Relaxed structures from a DFT study of CH3CCHC(CH3)O adsorbed on Al/Rh-terminated RhAl(110)

They can include metastable forms and reference structures, such as a clean host or a free molecule. Learned potentials proposed many of the starting structures, and made any amorphous part.

A slab (Al32C5H7ORh32), relaxed in rev-vdW-DF2 with the first 32 atoms held:
77
Lattice="10.3569 0 0 -3.4523 9.7646 0 0 0 25" pbc="T T F"
Rh 0.863 1.221 6
Al 3.452 1.221 6
Rh 6.042 1.221 6
Al 8.631 1.221 6
Al 0 3.662 6
Rh 2.589 3.662 6
Al 5.178 3.662 6
Rh 7.768 3.662 6
Rh -0.863 6.103 6
Al 1.726 6.103 6
Rh 4.315 6.103 6
Al 6.905 6.103 6
Al -1.726 8.544 6
Rh 0.863 8.544 6
Al 3.452 8.544 6
Rh 6.042 8.544 6
Al 0 0 8.114
Rh 2.589 0 8.114
Al 5.178 0 8.114
Rh 7.768 0 8.114
Rh -0.863 2.441 8.114
Al 1.726 2.441 8.114
Rh 4.315 2.441 8.114
Al 6.905 2.441 8.114
Al -1.726 4.882 8.114
Rh 0.863 4.882 8.114
Al 3.452 4.882 8.114
Rh 6.042 4.882 8.114
Rh -2.589 7.324 8.114
Al 0 7.324 8.114
Rh 2.589 7.324 8.114
Al 5.179 7.324 8.114
Rh 0.87 1.231 10.217
Al 3.449 1.23 10.232
Rh 6.046 1.218 10.175
Al 8.628 1.219 10.239
Rh 2.554 3.68 10.218
Al 5.182 3.67 10.237
Rh 7.766 3.666 10.183
Rh -0.83 6.074 10.196
Rh 4.312 6.103 10.19
Al 6.905 6.101 10.243
Al -1.736 8.535 10.23
Rh 0.867 8.542 10.174
Al 3.457 8.547 10.242
Rh 6.036 8.544 10.179
Al -0.002 3.657 10.28
Al 1.731 6.102 10.27
Rh 4.334 2.45 12.209
Rh 9.457 2.43 12.244
Rh 2.596 7.348 12.25
Rh 7.761 7.309 12.236
Rh -0.843 9.733 12.212
Rh 7.763 0 12.255
Rh 6.045 4.891 12.258
Al -0.025 7.332 12.343
Al 5.196 0.016 12.4
Al 6.895 2.444 12.441
Al 3.473 4.888 12.419
Al 8.622 4.884 12.444
Al 6.884 9.736 12.399
Al 1.711 2.477 12.523
Rh 0.87 4.909 12.48
Al 5.185 7.328 12.46
O 1.808 2.074 14.304
C 0.975 5.014 14.534
H -0.188 6.846 14.816
H 1.567 7.066 14.846
C 0.757 6.381 15.156
C 1.616 2.703 15.409
C 1.243 4.056 15.511
H 0.733 6.353 16.26
H 1.205 0.986 16.599
H 2.887 1.524 16.65
C 1.845 1.881 16.64
H 1.175 4.395 16.552
H 1.641 2.438 17.561

A slab (Al32C5H7ORh32), relaxed in rev-vdW-DF2 with the first 32 atoms held:
77
Lattice="10.3569 0 0 -3.4523 9.7646 0 0 0 25" pbc="T T F"
Rh 0.863 1.221 6
Al 3.452 1.221 6
Rh 6.042 1.221 6
Al 8.631 1.221 6
Al 0 3.662 6
Rh 2.589 3.662 6
Al 5.178 3.662 6
Rh 7.768 3.662 6
Rh -0.863 6.103 6
Al 1.726 6.103 6
Rh 4.315 6.103 6
Al 6.905 6.103 6
Al -1.726 8.544 6
Rh 0.863 8.544 6
Al 3.452 8.544 6
Rh 6.042 8.544 6
Al 0 0 8.114
Rh 2.589 0 8.114
Al 5.178 0 8.114
Rh 7.768 0 8.114
Rh -0.863 2.441 8.114
Al 1.726 2.441 8.114
Rh 4.315 2.441 8.114
Al 6.905 2.441 8.114
Al -1.726 4.882 8.114
Rh 0.863 4.882 8.114
Al 3.452 4.882 8.114
Rh 6.042 4.882 8.114
Rh -2.589 7.324 8.114
Al 0 7.324 8.114
Rh 2.589 7.324 8.114
Al 5.179 7.324 8.114
Rh 0.885 1.209 10.206
Rh 6.032 1.225 10.176
Al 8.632 1.223 10.235
Al 0.008 3.668 10.215
Rh 2.6 3.651 10.184
Rh 7.752 3.672 10.173
Rh -0.889 6.117 10.197
Al 1.738 6.092 10.235
Rh 4.328 6.09 10.171
Al 3.451 8.539 10.223
Rh 6.079 8.539 10.246
Rh 0.843 8.562 10.196
Al 3.449 1.224 10.259
Al 5.174 3.655 10.252
Al 6.907 6.098 10.269
Al -1.732 8.55 10.286
Rh 7.722 0.001 12.212
Rh -0.868 2.502 12.195
Rh 0.872 4.851 12.235
Rh 2.611 7.32 12.231
Rh 4.303 2.414 12.269
Rh 6.037 4.867 12.266
Al 0.09 7.238 12.338
Al 5.171 7.295 12.339
Al 6.902 2.44 12.398
Al -1.717 4.875 12.437
Al 3.437 4.87 12.439
Rh -2.516 7.297 12.414
Rh -0.932 9.671 12.418
Al 1.709 9.759 12.409
Al -0.04 0.137 12.542
Al 1.73 2.413 12.458
C -1.176 8.437 14.073
O 6.432 9.699 14.343
C -2.408 7.868 14.598
H 0.98 8.171 14.605
C 6.731 8.552 14.861
C -0.033 8.073 15.026
H -2.279 6.992 15.248
H 4.741 7.95 15.336
H -0.135 7.059 15.455
C 5.732 7.989 15.822
H -0.104 8.794 15.861
H 6.01 6.992 16.183
H 5.636 8.681 16.674

A slab (Al32C5H7ORh32), relaxed in rev-vdW-DF2 with the first 32 atoms held:
77
Lattice="10.3569 0 0 -3.4523 9.7646 0 0 0 25" pbc="T T F"
Rh 0.863 1.221 6
Al 3.452 1.221 6
Rh 6.042 1.221 6
Al 8.631 1.221 6
Al 0 3.662 6
Rh 2.589 3.662 6
Al 5.178 3.662 6
Rh 7.768 3.662 6
Rh -0.863 6.103 6
Al 1.726 6.103 6
Rh 4.315 6.103 6
Al 6.905 6.103 6
Al -1.726 8.544 6
Rh 0.863 8.544 6
Al 3.452 8.544 6
Rh 6.042 8.544 6
Al 0 0 8.114
Rh 2.589 0 8.114
Al 5.178 0 8.114
Rh 7.768 0 8.114
Rh -0.863 2.441 8.114
Al 1.726 2.441 8.114
Rh 4.315 2.441 8.114
Al 6.905 2.441 8.114
Al -1.726 4.882 8.114
Rh 0.863 4.882 8.114
Al 3.452 4.882 8.114
Rh 6.042 4.882 8.114
Rh -2.589 7.324 8.114
Al 0 7.324 8.114
Rh 2.589 7.324 8.114
Al 5.179 7.324 8.114
Rh 0.865 1.22 10.172
Al 3.456 1.212 10.228
Rh 6.05 1.214 10.171
Al 8.633 1.222 10.233
Al 5.184 3.65 10.22
Rh 2.582 3.663 10.181
Rh 7.783 3.667 10.202
Rh 4.299 6.115 10.182
Al 6.912 6.105 10.22
Al -1.724 8.546 10.229
Rh 0.875 8.508 10.23
Al 3.452 8.546 10.244
Rh 6.029 8.556 10.163
Al 0.008 3.671 10.27
Rh -0.838 6.086 10.281
Al 1.722 6.095 10.283
Rh 2.594 0.005 12.235
Rh 7.771 0.006 12.245
Rh -0.849 2.415 12.227
Rh 4.337 2.42 12.235
Rh 6.035 4.871 12.206
Rh 7.73 7.36 12.207
Rh 2.675 7.292 12.324
Al 0.006 0.006 12.426
Al 5.167 0.017 12.361
Al 1.771 2.385 12.417
Al 6.906 2.43 12.416
Rh 1.034 4.785 12.38
Al 3.539 4.816 12.381
Al 5.216 7.322 12.373
Al 8.565 4.926 12.541
Al -0.131 7.375 12.612
C 0.939 6.488 14.062
H 2.96 7.635 14.137
O -1.58 4.824 14.367
C 0.791 5.16 14.596
C 2.034 7.27 14.746
C -0.417 4.444 14.81
H 1.641 8.22 15.141
H 1.622 4.779 15.206
H 9.338 2.45 15.304
H 2.514 6.7 15.56
C -0.429 3.27 15.742
H 0.579 2.915 15.989
H -0.944 3.578 16.669

A slab (Al32C5H7ORh32), relaxed in rev-vdW-DF2 with the first 32 atoms held:
77
Lattice="10.3569 0 0 -3.4523 9.7646 0 0 0 25" pbc="T T F"
Rh 0.863 1.221 6
Al 3.452 1.221 6
Rh 6.042 1.221 6
Al 8.631 1.221 6
Al 0 3.662 6
Rh 2.589 3.662 6
Al 5.178 3.662 6
Rh 7.768 3.662 6
Rh -0.863 6.103 6
Al 1.726 6.103 6
Rh 4.315 6.103 6
Al 6.905 6.103 6
Al -1.726 8.544 6
Rh 0.863 8.544 6
Al 3.452 8.544 6
Rh 6.042 8.544 6
Al 0 0 8.114
Rh 2.589 0 8.114
Al 5.178 0 8.114
Rh 7.768 0 8.114
Rh -0.863 2.441 8.114
Al 1.726 2.441 8.114
Rh 4.315 2.441 8.114
Al 6.905 2.441 8.114
Al -1.726 4.882 8.114
Rh 0.863 4.882 8.114
Al 3.452 4.882 8.114
Rh 6.042 4.882 8.114
Rh -2.589 7.324 8.114
Al 0 7.324 8.114
Rh 2.589 7.324 8.114
Al 5.179 7.324 8.114
Rh 0.885 1.201 10.196
Rh 6.023 1.237 10.206
Al 8.634 1.23 10.215
Rh 2.613 3.649 10.196
Al -0.014 3.669 10.235
Rh 7.754 3.668 10.184
Rh -0.88 6.111 10.171
Al 1.721 6.1 10.223
Rh 4.323 6.096 10.176
Al 3.454 8.546 10.235
Rh 6.056 8.533 10.173
Rh 0.846 8.578 10.246
Al 3.459 1.216 10.286
Al 5.183 3.66 10.259
Al 6.899 6.096 10.252
Al -1.731 8.545 10.27
Rh 7.826 0.016 12.195
Rh 9.461 2.439 12.235
Rh 0.853 4.902 12.23
Rh 2.605 7.281 12.212
Al 1.615 2.498 12.337
Rh 6.02 4.862 12.269
Al -0.025 7.308 12.34
Rh 7.754 7.314 12.266
Al 10.347 0.006 12.437
Rh 2.539 0.06 12.414
Rh 4.249 2.345 12.418
Al 3.452 4.865 12.409
Al 8.625 4.864 12.439
Al 5.177 7.321 12.399
Al 5.321 0.008 12.544
Al 6.876 2.435 12.458
C 3.167 1.706 14.073
O 1.818 9.299 14.345
C 3.039 0.355 14.597
H 2.201 3.652 14.602
C 0.636 9.198 14.86
C 2.443 2.664 15.024
H 2.169 0.185 15.247
H 0.736 7.122 15.335
H 1.519 2.233 15.452
C 0.436 8.068 15.819
H 3.145 2.836 15.861
H -0.598 7.993 16.175
H 1.115 8.209 16.676

A slab (Al32C5H7ORh32), relaxed in rev-vdW-DF2 with the first 32 atoms held:
77
Lattice="10.3569 0 0 -3.4523 9.7646 0 0 0 25" pbc="T T F"
Rh 0.863 1.221 6
Al 3.452 1.221 6
Rh 6.042 1.221 6
Al 8.631 1.221 6
Al 0 3.662 6
Rh 2.589 3.662 6
Al 5.178 3.662 6
Rh 7.768 3.662 6
Rh -0.863 6.103 6
Al 1.726 6.103 6
Rh 4.315 6.103 6
Al 6.905 6.103 6
Al -1.726 8.544 6
Rh 0.863 8.544 6
Al 3.452 8.544 6
Rh 6.042 8.544 6
Al 0 0 8.114
Rh 2.589 0 8.114
Al 5.178 0 8.114
Rh 7.768 0 8.114
Rh -0.863 2.441 8.114
Al 1.726 2.441 8.114
Rh 4.315 2.441 8.114
Al 6.905 2.441 8.114
Al -1.726 4.882 8.114
Rh 0.863 4.882 8.114
Al 3.452 4.882 8.114
Rh 6.042 4.882 8.114
Rh -2.589 7.324 8.114
Al 0 7.324 8.114
Rh 2.589 7.324 8.114
Al 5.179 7.324 8.114
Rh 6.036 1.229 10.184
Al 8.638 1.224 10.23
Rh 2.591 3.639 10.219
Al -0.004 3.664 10.228
Rh 7.752 3.666 10.172
Rh -0.88 6.112 10.168
Al 1.732 6.103 10.214
Rh 4.327 6.095 10.172
Al 6.895 6.097 10.235
Rh 0.861 8.549 10.165
Al 3.461 8.535 10.225
Rh 6.057 8.553 10.205
Rh 0.892 1.211 10.302
Al 3.45 1.212 10.277
Al 5.169 3.65 10.257
Al -1.721 8.553 10.262
Rh 9.426 2.494 12.219
Rh 0.842 4.935 12.205
Rh 2.616 7.296 12.228
Rh 7.768 7.287 12.229
Rh 4.327 9.75 12.222
Rh 4.312 2.345 12.329
Rh 6.026 4.869 12.254
Al 6.872 2.433 12.436
Al 3.453 4.881 12.387
Al 8.614 4.888 12.411
Al 0.055 7.279 12.404
Al 5.174 7.304 12.424
Rh -0.664 9.614 12.371
Al 1.824 9.698 12.401
Al 10.324 0.039 12.529
Al 1.617 2.582 12.548
C 2.854 2.212 14.053
O 0.507 0.282 14.231
C 2.888 0.802 14.419
C -1.671 9.669 14.474
H 3.27 4.191 14.906
H -2.16 7.603 14.874
H 3.75 0.466 15.021
C 3.311 3.123 15.175
C -1.57 8.424 15.319
H 4.344 2.9 15.5
H -0.532 8.092 15.457
H 2.65 2.982 16.05
H -2.014 8.642 16.306
